Relaxed structures from a DFT study of an adlayer of BH on Pt(111)

They can include metastable forms and reference structures, such as a clean host or a free molecule. Learned potentials proposed many of the starting structures, and made any amorphous part.

A slab (BHPt76), relaxed in rev-vdW-DF2 with the first 38 atoms held:
78
Lattice="12.1874 0 0 -6.0937 10.5546 0 0 0 25" pbc="T T F"
Pt 0 0 6
Pt 4.811 0.555 6
Pt 9.622 1.111 6
Pt 2.245 1.667 6
Pt 7.056 2.222 6
Pt -0.321 2.777 6
Pt 4.49 3.333 6
Pt 9.301 3.889 6
Pt 1.924 4.444 6
Pt 6.735 5 6
Pt -0.641 5.555 6
Pt 4.169 6.111 6
Pt -3.207 6.666 6
Pt 1.604 7.222 6
Pt 6.414 7.777 6
Pt -0.962 8.333 6
Pt 3.849 8.888 6
Pt -3.528 9.444 6
Pt 1.283 9.999 6
Pt 3.207 0.37 8.283
Pt 8.018 0.926 8.283
Pt 0.641 1.481 8.283
Pt 5.452 2.037 8.283
Pt 10.263 2.592 8.283
Pt 2.886 3.148 8.283
Pt 7.697 3.703 8.283
Pt 0.321 4.259 8.283
Pt 5.132 4.814 8.283
Pt -2.245 5.37 8.283
Pt 2.566 5.925 8.283
Pt 7.377 6.481 8.283
Pt 0 7.036 8.283
Pt 4.811 7.592 8.283
Pt -2.566 8.147 8.283
Pt 2.245 8.703 8.283
Pt -5.132 9.258 8.283
Pt -0.321 9.814 8.283
Pt 4.49 10.369 8.283
Pt 11.233 1.291 10.54
Pt 8.658 2.403 10.54
Pt 1.287 2.958 10.536
Pt 6.093 3.512 10.544
Pt -1.28 4.075 10.541
Pt 3.531 4.624 10.541
Pt 8.342 5.184 10.537
Pt 0.962 5.742 10.543
Pt 5.779 6.296 10.542
Pt 3.205 7.405 10.541
Pt 5.46 9.071 10.543
Pt 2.888 10.181 10.537
Pt 1.616 0.176 10.557
Pt 6.407 0.733 10.557
Pt 3.853 1.839 10.557
Pt -1.6 6.861 10.557
Pt -4.158 7.968 10.558
Pt 0.634 8.519 10.557
Pt -1.921 9.627 10.571
Pt 0.006 0.01 12.843
Pt 9.634 1.124 12.832
Pt 2.231 1.702 12.832
Pt 7.066 2.229 12.842
Pt -0.319 2.784 12.835
Pt 4.491 3.347 12.843
Pt 9.312 3.887 12.832
Pt 1.929 4.46 12.833
Pt 6.737 5.002 12.832
Pt -0.634 5.559 12.843
Pt 4.177 6.119 12.83
Pt -3.211 6.642 12.831
Pt 1.617 7.229 12.844
Pt 6.419 7.781 12.843
Pt 3.866 8.893 12.834
Pt 1.325 10.008 12.831
Pt 4.833 0.599 12.935
Pt -0.934 8.313 12.938
Pt -3.551 9.445 12.938
B -1.912 9.641 14.214
H -1.909 9.643 15.418

A slab (BHPt76), relaxed in rev-vdW-DF2 with the first 38 atoms held:
78
Lattice="12.1874 0 0 -6.0937 10.5546 0 0 0 25" pbc="T T F"
Pt 0 0 6
Pt 4.811 0.555 6
Pt 9.622 1.111 6
Pt 2.245 1.667 6
Pt 7.056 2.222 6
Pt -0.321 2.777 6
Pt 4.49 3.333 6
Pt 9.301 3.889 6
Pt 1.924 4.444 6
Pt 6.735 5 6
Pt -0.641 5.555 6
Pt 4.169 6.111 6
Pt -3.207 6.666 6
Pt 1.604 7.222 6
Pt 6.414 7.777 6
Pt -0.962 8.333 6
Pt 3.849 8.888 6
Pt -3.528 9.444 6
Pt 1.283 9.999 6
Pt 3.207 0.37 8.283
Pt 8.018 0.926 8.283
Pt 0.641 1.481 8.283
Pt 5.452 2.037 8.283
Pt 10.263 2.592 8.283
Pt 2.886 3.148 8.283
Pt 7.697 3.703 8.283
Pt 0.321 4.259 8.283
Pt 5.132 4.814 8.283
Pt -2.245 5.37 8.283
Pt 2.566 5.925 8.283
Pt 7.377 6.481 8.283
Pt 0 7.036 8.283
Pt 4.811 7.592 8.283
Pt -2.566 8.147 8.283
Pt 2.245 8.703 8.283
Pt -5.132 9.258 8.283
Pt -0.321 9.814 8.283
Pt 4.49 10.369 8.283
Pt 1.608 0.178 10.542
Pt 6.421 0.748 10.539
Pt 11.233 1.281 10.541
Pt 3.858 1.86 10.541
Pt 8.666 2.405 10.541
Pt 1.285 2.96 10.536
Pt -1.286 4.07 10.54
Pt 3.533 4.631 10.541
Pt 0.952 5.737 10.54
Pt 3.209 7.4 10.54
Pt 0.634 8.514 10.537
Pt 5.466 9.051 10.549
Pt -1.926 9.63 10.541
Pt 2.894 10.173 10.537
Pt 6.108 3.536 10.551
Pt 8.337 5.189 10.578
Pt 5.784 6.294 10.578
Pt -1.623 6.848 10.55
Pt -4.17 7.952 10.578
Pt 4.826 0.568 12.83
Pt 9.631 1.103 12.831
Pt 2.251 1.683 12.829
Pt 7.067 2.236 12.832
Pt -0.307 2.779 12.829
Pt 4.509 3.349 12.835
Pt 9.332 3.858 12.841
Pt 1.924 4.445 12.828
Pt -0.647 5.562 12.835
Pt 4.136 6.114 12.841
Pt 1.599 7.232 12.828
Pt -0.962 8.334 12.833
Pt 3.86 8.888 12.835
Pt -3.505 9.486 12.841
Pt 1.289 10.004 12.824
Pt -6.084 10.548 12.836
Pt 6.735 4.987 12.964
Pt -3.181 6.675 12.962
Pt 6.408 7.801 12.961
B 7.383 6.491 14.258
H 7.384 6.491 15.46

A slab (B3H3Pt76), relaxed in rev-vdW-DF2 with the first 38 atoms held:
82
Lattice="12.1874 0 0 -6.0937 10.5546 0 0 0 25" pbc="T T F"
Pt 0 0 6
Pt 4.811 0.555 6
Pt 9.622 1.111 6
Pt 2.245 1.667 6
Pt 7.056 2.222 6
Pt -0.321 2.777 6
Pt 4.49 3.333 6
Pt 9.301 3.889 6
Pt 1.924 4.444 6
Pt 6.735 5 6
Pt -0.641 5.555 6
Pt 4.169 6.111 6
Pt -3.207 6.666 6
Pt 1.604 7.222 6
Pt 6.414 7.777 6
Pt -0.962 8.333 6
Pt 3.849 8.888 6
Pt -3.528 9.444 6
Pt 1.283 9.999 6
Pt 3.207 0.37 8.283
Pt 8.018 0.926 8.283
Pt 0.641 1.481 8.283
Pt 5.452 2.037 8.283
Pt 10.263 2.592 8.283
Pt 2.886 3.148 8.283
Pt 7.697 3.703 8.283
Pt 0.321 4.259 8.283
Pt 5.132 4.814 8.283
Pt -2.245 5.37 8.283
Pt 2.566 5.925 8.283
Pt 7.377 6.481 8.283
Pt 0 7.036 8.283
Pt 4.811 7.592 8.283
Pt -2.566 8.147 8.283
Pt 2.245 8.703 8.283
Pt -5.132 9.258 8.283
Pt -0.321 9.814 8.283
Pt 4.49 10.369 8.283
Pt 1.599 0.186 10.549
Pt 3.857 1.854 10.547
Pt 3.21 7.403 10.523
Pt -1.924 9.618 10.547
Pt 6.419 0.746 10.555
Pt 11.223 1.297 10.564
Pt 8.66 2.402 10.565
Pt 1.275 2.958 10.553
Pt 6.102 3.515 10.564
Pt -1.278 4.07 10.564
Pt 3.532 4.617 10.552
Pt 8.341 5.183 10.564
Pt 0.955 5.734 10.553
Pt 5.782 6.286 10.551
Pt -1.604 6.844 10.563
Pt -4.163 7.951 10.555
Pt 0.636 8.517 10.552
Pt 5.461 9.077 10.551
Pt 2.89 10.191 10.552
Pt 4.807 0.532 12.832
Pt 2.28 1.677 12.832
Pt 9.307 3.891 12.809
Pt 4.167 6.131 12.822
Pt 1.633 7.223 12.823
Pt 3.845 8.874 12.823
Pt -3.543 9.471 12.832
Pt 1.291 9.997 12.849
Pt 9.61 1.1 12.934
Pt 7.069 2.194 12.938
Pt -0.289 2.804 12.936
Pt 4.472 3.338 12.931
Pt 1.936 4.449 12.851
Pt 6.742 5.032 12.934
Pt -0.614 5.547 12.936
Pt -3.231 6.679 12.937
Pt 6.415 7.784 12.851
Pt -0.941 8.361 12.926
Pt -6.074 10.534 12.933
B 11.239 1.301 14.224
B 6.102 3.521 14.222
B -1.596 6.863 14.222
H 11.238 1.299 15.427
H 6.099 3.525 15.425
H -1.593 6.868 15.425

A slab (B3H3Pt76), relaxed in rev-vdW-DF2 with the first 38 atoms held:
82
Lattice="12.1874 0 0 -6.0937 10.5546 0 0 0 25" pbc="T T F"
Pt 0 0 6
Pt 4.811 0.555 6
Pt 9.622 1.111 6
Pt 2.245 1.667 6
Pt 7.056 2.222 6
Pt -0.321 2.777 6
Pt 4.49 3.333 6
Pt 9.301 3.889 6
Pt 1.924 4.444 6
Pt 6.735 5 6
Pt -0.641 5.555 6
Pt 4.169 6.111 6
Pt -3.207 6.666 6
Pt 1.604 7.222 6
Pt 6.414 7.777 6
Pt -0.962 8.333 6
Pt 3.849 8.888 6
Pt -3.528 9.444 6
Pt 1.283 9.999 6
Pt 3.207 0.37 8.283
Pt 8.018 0.926 8.283
Pt 0.641 1.481 8.283
Pt 5.452 2.037 8.283
Pt 10.263 2.592 8.283
Pt 2.886 3.148 8.283
Pt 7.697 3.703 8.283
Pt 0.321 4.259 8.283
Pt 5.132 4.814 8.283
Pt -2.245 5.37 8.283
Pt 2.566 5.925 8.283
Pt 7.377 6.481 8.283
Pt 0 7.036 8.283
Pt 4.811 7.592 8.283
Pt -2.566 8.147 8.283
Pt 2.245 8.703 8.283
Pt -5.132 9.258 8.283
Pt -0.321 9.814 8.283
Pt 4.49 10.369 8.283
Pt 1.589 0.18 10.541
Pt 3.849 1.852 10.549
Pt 1.281 2.965 10.539
Pt -1.279 4.077 10.548
Pt 3.218 7.418 10.536
Pt -1.932 9.615 10.546
Pt 6.413 0.74 10.554
Pt 11.219 1.288 10.572
Pt 8.662 2.39 10.556
Pt 6.103 3.508 10.561
Pt 3.538 4.626 10.55
Pt 8.343 5.17 10.57
Pt 0.963 5.748 10.552
Pt 5.784 6.28 10.551
Pt -1.607 6.844 10.561
Pt -4.167 7.944 10.553
Pt 0.634 8.517 10.552
Pt 5.454 9.069 10.571
Pt 2.889 10.182 10.574
Pt 4.785 0.533 12.829
Pt 2.238 1.666 12.834
Pt -0.292 2.805 12.845
Pt 9.325 3.848 12.819
Pt 1.938 4.451 12.841
Pt 4.163 6.142 12.823
Pt 1.641 7.233 12.828
Pt -3.562 9.467 12.825
Pt 7.073 2.183 12.931
Pt 4.463 3.327 12.92
Pt 6.742 5.014 12.932
Pt -0.615 5.538 12.927
Pt -3.226 6.662 12.934
Pt 6.435 7.749 12.852
Pt -0.952 8.352 12.924
Pt 1.25 9.992 12.85
Pt 0.018 0.003 12.95
Pt 9.624 1.12 12.959
Pt 3.847 8.88 12.955
B 6.092 3.5 14.213
B -1.591 6.848 14.218
B 4.503 10.367 14.261
H 6.085 3.498 15.416
H -1.585 6.847 15.421
H 4.508 10.362 15.463

A slab (B3H3Pt76), relaxed in rev-vdW-DF2 with the first 38 atoms held:
82
Lattice="12.1874 0 0 -6.0937 10.5546 0 0 0 25" pbc="T T F"
Pt 0 0 6
Pt 4.811 0.555 6
Pt 9.622 1.111 6
Pt 2.245 1.667 6
Pt 7.056 2.222 6
Pt -0.321 2.777 6
Pt 4.49 3.333 6
Pt 9.301 3.889 6
Pt 1.924 4.444 6
Pt 6.735 5 6
Pt -0.641 5.555 6
Pt 4.169 6.111 6
Pt -3.207 6.666 6
Pt 1.604 7.222 6
Pt 6.414 7.777 6
Pt -0.962 8.333 6
Pt 3.849 8.888 6
Pt -3.528 9.444 6
Pt 1.283 9.999 6
Pt 3.207 0.37 8.283
Pt 8.018 0.926 8.283
Pt 0.641 1.481 8.283
Pt 5.452 2.037 8.283
Pt 10.263 2.592 8.283
Pt 2.886 3.148 8.283
Pt 7.697 3.703 8.283
Pt 0.321 4.259 8.283
Pt 5.132 4.814 8.283
Pt -2.245 5.37 8.283
Pt 2.566 5.925 8.283
Pt 7.377 6.481 8.283
Pt 0 7.036 8.283
Pt 4.811 7.592 8.283
Pt -2.566 8.147 8.283
Pt 2.245 8.703 8.283
Pt -5.132 9.258 8.283
Pt -0.321 9.814 8.283
Pt 4.49 10.369 8.283
Pt 1.599 0.186 10.547
Pt 3.852 1.857 10.542
Pt 6.089 3.513 10.55
Pt -1.276 4.061 10.546
Pt 8.342 5.182 10.527
Pt -4.171 7.961 10.538
Pt 5.45 9.079 10.549
Pt 6.42 0.729 10.553
Pt 11.226 1.293 10.564
Pt 8.662 2.394 10.553
Pt 1.282 2.967 10.568
Pt 3.524 4.628 10.565
Pt 0.971 5.738 10.57
Pt 5.759 6.293 10.55
Pt -1.589 6.851 10.551
Pt 3.2 7.399 10.563
Pt 0.649 8.512 10.562
Pt -1.916 9.622 10.552
Pt 2.886 10.181 10.57
Pt 4.801 0.581 12.833
Pt 2.262 1.645 12.818
Pt 9.286 3.913 12.824
Pt 6.763 5.007 12.82
Pt -0.658 5.534 12.838
Pt -3.204 6.679 12.833
Pt 6.428 7.773 12.843
Pt 3.868 8.872 12.824
Pt -3.518 9.442 12.842
Pt 9.6 1.115 12.933
Pt 7.058 2.237 12.852
Pt -0.312 2.802 12.932
Pt 4.514 3.323 12.932
Pt 1.902 4.444 12.94
Pt 4.197 6.141 12.934
Pt 1.602 7.222 12.934
Pt -0.997 8.333 12.928
Pt 1.285 10.041 12.932
Pt -6.069 10.528 12.931
B 11.237 1.287 14.219
B 3.54 4.636 14.224
B 0.628 8.535 14.221
H 11.24 1.284 15.422
H 3.546 4.636 15.426
H 0.624 8.535 15.424

A slab (B3H3Pt76), relaxed in rev-vdW-DF2 with the first 38 atoms held:
82
Lattice="12.1874 0 0 -6.0937 10.5546 0 0 0 25" pbc="T T F"
Pt 0 0 6
Pt 4.811 0.555 6
Pt 9.622 1.111 6
Pt 2.245 1.667 6
Pt 7.056 2.222 6
Pt -0.321 2.777 6
Pt 4.49 3.333 6
Pt 9.301 3.889 6
Pt 1.924 4.444 6
Pt 6.735 5 6
Pt -0.641 5.555 6
Pt 4.169 6.111 6
Pt -3.207 6.666 6
Pt 1.604 7.222 6
Pt 6.414 7.777 6
Pt -0.962 8.333 6
Pt 3.849 8.888 6
Pt -3.528 9.444 6
Pt 1.283 9.999 6
Pt 3.207 0.37 8.283
Pt 8.018 0.926 8.283
Pt 0.641 1.481 8.283
Pt 5.452 2.037 8.283
Pt 10.263 2.592 8.283
Pt 2.886 3.148 8.283
Pt 7.697 3.703 8.283
Pt 0.321 4.259 8.283
Pt 5.132 4.814 8.283
Pt -2.245 5.37 8.283
Pt 2.566 5.925 8.283
Pt 7.377 6.481 8.283
Pt 0 7.036 8.283
Pt 4.811 7.592 8.283
Pt -2.566 8.147 8.283
Pt 2.245 8.703 8.283
Pt -5.132 9.258 8.283
Pt -0.321 9.814 8.283
Pt 4.49 10.369 8.283
Pt 11.234 1.277 10.544
Pt 8.656 2.401 10.546
Pt 1.29 2.956 10.541
Pt -1.276 4.069 10.547
Pt 0.956 5.736 10.546
Pt 3.21 7.403 10.528
Pt 2.88 10.177 10.537
Pt 1.608 0.171 10.571
Pt 6.405 0.745 10.552
Pt 3.856 1.856 10.553
Pt 6.102 3.525 10.562
Pt 3.542 4.629 10.554
Pt 8.342 5.185 10.57
Pt 5.792 6.3 10.56
Pt -1.612 6.844 10.566
Pt -4.165 7.954 10.592
Pt 0.621 8.512 10.552
Pt 5.468 9.064 10.569
Pt -1.94 9.616 10.555
Pt 4.794 0.527 12.831
Pt 9.641 1.097 12.835
Pt 2.263 1.704 12.843
Pt -0.305 2.758 12.838
Pt 9.329 3.851 12.817
Pt 1.935 4.454 12.842
Pt 4.176 6.145 12.825
Pt 1.629 7.215 12.822
Pt 3.818 8.897 12.834
Pt 1.282 9.998 12.838
Pt 12.173 0.016 12.949
Pt 7.079 2.191 12.923
Pt 4.474 3.335 12.927
Pt 6.751 5.03 12.93
Pt -0.603 5.524 12.924
Pt -3.205 6.636 12.947
Pt -0.946 8.357 12.932
Pt 6.404 7.77 12.968
Pt -3.525 9.469 12.962
B 6.106 3.507 14.211
B -1.568 6.84 14.222
B -5.138 9.278 14.264
H 6.108 3.503 15.414
H -1.558 6.833 15.425
H -5.133 9.284 15.466

A slab (B6H6Pt76), relaxed in rev-vdW-DF2 with the first 38 atoms held:
88
Lattice="12.1874 0 0 -6.0937 10.5546 0 0 0 25" pbc="T T F"
Pt 0 0 6
Pt 4.811 0.555 6
Pt 9.622 1.111 6
Pt 2.245 1.667 6
Pt 7.056 2.222 6
Pt -0.321 2.777 6
Pt 4.49 3.333 6
Pt 9.301 3.889 6
Pt 1.924 4.444 6
Pt 6.735 5 6
Pt -0.641 5.555 6
Pt 4.169 6.111 6
Pt -3.207 6.666 6
Pt 1.604 7.222 6
Pt 6.414 7.777 6
Pt -0.962 8.333 6
Pt 3.849 8.888 6
Pt -3.528 9.444 6
Pt 1.283 9.999 6
Pt 3.207 0.37 8.283
Pt 8.018 0.926 8.283
Pt 0.641 1.481 8.283
Pt 5.452 2.037 8.283
Pt 10.263 2.592 8.283
Pt 2.886 3.148 8.283
Pt 7.697 3.703 8.283
Pt 0.321 4.259 8.283
Pt 5.132 4.814 8.283
Pt -2.245 5.37 8.283
Pt 2.566 5.925 8.283
Pt 7.377 6.481 8.283
Pt 0 7.036 8.283
Pt 4.811 7.592 8.283
Pt -2.566 8.147 8.283
Pt 2.245 8.703 8.283
Pt -5.132 9.258 8.283
Pt -0.321 9.814 8.283
Pt 4.49 10.369 8.283
Pt 1.605 0.182 10.554
Pt 6.424 0.742 10.559
Pt 11.227 1.293 10.566
Pt 3.857 1.871 10.557
Pt 8.668 2.405 10.575
Pt 1.267 2.964 10.579
Pt 6.1 3.518 10.566
Pt -1.284 4.067 10.564
Pt 3.528 4.624 10.564
Pt 8.344 5.178 10.573
Pt 0.957 5.731 10.575
Pt 5.775 6.282 10.572
Pt -1.602 6.844 10.573
Pt 3.202 7.392 10.552
Pt -4.167 7.953 10.554
Pt 0.645 8.513 10.551
Pt 5.465 9.064 10.557
Pt -1.923 9.62 10.555
Pt 2.891 10.182 10.557
Pt 4.799 0.553 12.82
Pt 2.262 1.649 12.827
Pt 3.867 8.864 12.821
Pt 9.604 1.078 12.933
Pt 7.082 2.189 12.931
Pt 9.298 3.896 12.934
Pt 1.924 4.439 12.923
Pt 6.759 5.001 12.926
Pt -0.632 5.574 12.925
Pt 4.171 6.147 12.929
Pt -3.199 6.671 12.93
Pt 1.615 7.218 12.931
Pt 6.396 7.771 12.933
Pt -0.962 8.339 12.919
Pt -3.509 9.476 12.928
Pt 1.298 10.023 12.924
Pt -6.079 10.537 12.922
Pt -0.301 2.767 13.012
Pt 4.496 3.317 13.014
B -4.167 7.984 14.23
B 0.649 8.531 14.23
B 11.197 1.181 14.268
B 6.214 3.508 14.268
B -1.317 4.156 14.268
B 3.476 4.708 14.267
H -4.16 7.982 15.433
H 0.641 8.525 15.432
H 11.173 1.139 15.469
H 6.255 3.547 15.468
H -1.359 4.187 15.468
H 3.468 4.753 15.467

A slab (B6H6Pt76), relaxed in rev-vdW-DF2 with the first 38 atoms held:
88
Lattice="12.1874 0 0 -6.0937 10.5546 0 0 0 25" pbc="T T F"
Pt 0 0 6
Pt 4.811 0.555 6
Pt 9.622 1.111 6
Pt 2.245 1.667 6
Pt 7.056 2.222 6
Pt -0.321 2.777 6
Pt 4.49 3.333 6
Pt 9.301 3.889 6
Pt 1.924 4.444 6
Pt 6.735 5 6
Pt -0.641 5.555 6
Pt 4.169 6.111 6
Pt -3.207 6.666 6
Pt 1.604 7.222 6
Pt 6.414 7.777 6
Pt -0.962 8.333 6
Pt 3.849 8.888 6
Pt -3.528 9.444 6
Pt 1.283 9.999 6
Pt 3.207 0.37 8.283
Pt 8.018 0.926 8.283
Pt 0.641 1.481 8.283
Pt 5.452 2.037 8.283
Pt 10.263 2.592 8.283
Pt 2.886 3.148 8.283
Pt 7.697 3.703 8.283
Pt 0.321 4.259 8.283
Pt 5.132 4.814 8.283
Pt -2.245 5.37 8.283
Pt 2.566 5.925 8.283
Pt 7.377 6.481 8.283
Pt 0 7.036 8.283
Pt 4.811 7.592 8.283
Pt -2.566 8.147 8.283
Pt 2.245 8.703 8.283
Pt -5.132 9.258 8.283
Pt -0.321 9.814 8.283
Pt 4.49 10.369 8.283
Pt 3.848 1.859 10.539
Pt 1.601 0.177 10.55
Pt 6.43 0.749 10.554
Pt 11.225 1.295 10.569
Pt 8.67 2.409 10.591
Pt 1.258 2.966 10.582
Pt 6.104 3.517 10.578
Pt -1.292 4.069 10.574
Pt 3.524 4.622 10.554
Pt 8.348 5.177 10.589
Pt 0.952 5.735 10.574
Pt 5.784 6.276 10.564
Pt -1.598 6.846 10.572
Pt 3.208 7.389 10.553
Pt -4.16 7.951 10.554
Pt 0.65 8.519 10.55
Pt 5.469 9.06 10.556
Pt -1.917 9.624 10.561
Pt 2.897 10.183 10.559
Pt 4.819 0.583 12.826
Pt 2.261 1.649 12.819
Pt 3.872 8.858 12.819
Pt 9.62 1.064 12.942
Pt 4.493 3.305 12.934
Pt 1.931 4.445 12.924
Pt -0.63 5.568 12.929
Pt 4.197 6.131 12.922
Pt -3.182 6.697 12.929
Pt 1.625 7.217 12.922
Pt 6.404 7.765 12.93
Pt -0.951 8.346 12.918
Pt -3.499 9.486 12.925
Pt 1.302 10.037 12.917
Pt -6.068 10.532 12.924
Pt 7.061 2.202 12.962
Pt -0.301 2.769 13.02
Pt 9.301 3.898 13.021
Pt 6.747 4.994 12.954
B 3.551 4.63 14.229
B -4.162 7.995 14.23
B 0.667 8.536 14.219
B 11.212 1.171 14.274
B 7.628 3.687 14.306
B -1.24 4.163 14.318
H 3.556 4.626 15.431
H -4.154 7.995 15.432
H 0.666 8.532 15.422
H 11.183 1.125 15.474
H 7.581 3.699 15.506
H -1.227 4.201 15.517

A slab (B6H6Pt76), relaxed in rev-vdW-DF2 with the first 38 atoms held:
88
Lattice="12.1874 0 0 -6.0937 10.5546 0 0 0 25" pbc="T T F"
Pt 0 0 6
Pt 4.811 0.555 6
Pt 9.622 1.111 6
Pt 2.245 1.667 6
Pt 7.056 2.222 6
Pt -0.321 2.777 6
Pt 4.49 3.333 6
Pt 9.301 3.889 6
Pt 1.924 4.444 6
Pt 6.735 5 6
Pt -0.641 5.555 6
Pt 4.169 6.111 6
Pt -3.207 6.666 6
Pt 1.604 7.222 6
Pt 6.414 7.777 6
Pt -0.962 8.333 6
Pt 3.849 8.888 6
Pt -3.528 9.444 6
Pt 1.283 9.999 6
Pt 3.207 0.37 8.283
Pt 8.018 0.926 8.283
Pt 0.641 1.481 8.283
Pt 5.452 2.037 8.283
Pt 10.263 2.592 8.283
Pt 2.886 3.148 8.283
Pt 7.697 3.703 8.283
Pt 0.321 4.259 8.283
Pt 5.132 4.814 8.283
Pt -2.245 5.37 8.283
Pt 2.566 5.925 8.283
Pt 7.377 6.481 8.283
Pt 0 7.036 8.283
Pt 4.811 7.592 8.283
Pt -2.566 8.147 8.283
Pt 2.245 8.703 8.283
Pt -5.132 9.258 8.283
Pt -0.321 9.814 8.283
Pt 4.49 10.369 8.283
Pt 1.278 2.965 10.542
Pt 0.967 5.745 10.55
Pt -1.922 9.623 10.55
Pt 1.604 0.172 10.559
Pt 6.421 0.734 10.575
Pt 11.216 1.278 10.553
Pt 3.856 1.845 10.558
Pt 8.656 2.405 10.573
Pt 6.099 3.512 10.565
Pt -1.287 4.078 10.559
Pt 3.532 4.625 10.555
Pt 8.341 5.179 10.565
Pt 5.793 6.281 10.573
Pt -1.601 6.851 10.578
Pt 3.213 7.418 10.576
Pt -4.167 7.952 10.573
Pt 0.643 8.517 10.572
Pt 5.451 9.062 10.563
Pt 2.887 10.178 10.566
Pt 2.229 1.685 12.831
Pt -0.326 2.751 12.835
Pt 4.176 6.105 12.807
Pt 0.036 0.028 12.928
Pt 4.805 0.568 12.922
Pt 9.63 1.145 12.933
Pt 7.05 2.203 12.933
Pt 4.453 3.322 12.927
Pt 9.349 3.87 12.934
Pt 1.94 4.412 12.925
Pt -0.632 5.545 12.927
Pt -3.192 6.669 12.924
Pt 1.615 7.225 12.924
Pt 6.427 7.769 12.923
Pt -0.944 8.32 12.927
Pt -3.533 9.441 12.923
Pt 1.278 9.996 12.928
Pt 6.733 4.999 13.011
Pt 3.857 8.882 13.018
B 0.988 5.725 14.231
B -1.919 9.628 14.226
B 6.027 3.428 14.267
B 8.447 5.19 14.267
B 5.58 9.089 14.268
B 2.828 10.272 14.27
H 0.988 5.728 15.433
H -1.919 9.628 15.429
H 6.028 3.373 15.467
H 8.497 5.178 15.466
H 5.625 9.116 15.468
H 2.812 10.318 15.47

A slab (B6H6Pt76), relaxed in rev-vdW-DF2 with the first 38 atoms held:
88
Lattice="12.1874 0 0 -6.0937 10.5546 0 0 0 25" pbc="T T F"
Pt 0 0 6
Pt 4.811 0.555 6
Pt 9.622 1.111 6
Pt 2.245 1.667 6
Pt 7.056 2.222 6
Pt -0.321 2.777 6
Pt 4.49 3.333 6
Pt 9.301 3.889 6
Pt 1.924 4.444 6
Pt 6.735 5 6
Pt -0.641 5.555 6
Pt 4.169 6.111 6
Pt -3.207 6.666 6
Pt 1.604 7.222 6
Pt 6.414 7.777 6
Pt -0.962 8.333 6
Pt 3.849 8.888 6
Pt -3.528 9.444 6
Pt 1.283 9.999 6
Pt 3.207 0.37 8.283
Pt 8.018 0.926 8.283
Pt 0.641 1.481 8.283
Pt 5.452 2.037 8.283
Pt 10.263 2.592 8.283
Pt 2.886 3.148 8.283
Pt 7.697 3.703 8.283
Pt 0.321 4.259 8.283
Pt 5.132 4.814 8.283
Pt -2.245 5.37 8.283
Pt 2.566 5.925 8.283
Pt 7.377 6.481 8.283
Pt 0 7.036 8.283
Pt 4.811 7.592 8.283
Pt -2.566 8.147 8.283
Pt 2.245 8.703 8.283
Pt -5.132 9.258 8.283
Pt -0.321 9.814 8.283
Pt 4.49 10.369 8.283
Pt 1.281 2.963 10.541
Pt 1.611 0.163 10.561
Pt 6.425 0.736 10.579
Pt 11.224 1.275 10.553
Pt 3.856 1.84 10.554
Pt 8.664 2.409 10.564
Pt 6.097 3.512 10.555
Pt -1.282 4.076 10.577
Pt 3.524 4.621 10.558
Pt 8.346 5.174 10.579
Pt 0.958 5.742 10.562
Pt 5.781 6.289 10.556
Pt -1.6 6.844 10.594
Pt 3.204 7.421 10.575
Pt -4.159 7.941 10.567
Pt 0.644 8.515 10.571
Pt 5.457 9.06 10.563
Pt -1.917 9.617 10.55
Pt 2.89 10.181 10.566
Pt 2.241 1.678 12.835
Pt -0.3 2.72 12.836
Pt 4.174 6.107 12.802
Pt 0.044 0.008 12.929
Pt 4.811 0.574 12.92
Pt 9.637 1.152 12.923
Pt 7.073 2.221 12.926
Pt 4.462 3.318 12.922
Pt 1.936 4.409 12.932
Pt 6.726 5.008 12.933
Pt 1.613 7.213 12.929
Pt 6.451 7.739 12.927
Pt -0.93 8.336 12.924
Pt -3.524 9.423 12.921
Pt 1.287 9.995 12.926
Pt 9.334 3.864 12.964
Pt -0.631 5.539 13.019
Pt -3.21 6.644 12.962
Pt 3.869 8.874 13.011
B 6.077 3.514 14.23
B -1.912 9.632 14.225
B -2.299 5.35 14.31
B 1.064 5.728 14.28
B 5.589 9.066 14.265
B 2.845 10.27 14.259
H 6.076 3.51 15.432
H -1.91 9.634 15.428
H -2.338 5.344 15.51
H 1.122 5.736 15.48
H 5.632 9.095 15.465
H 2.834 10.322 15.459
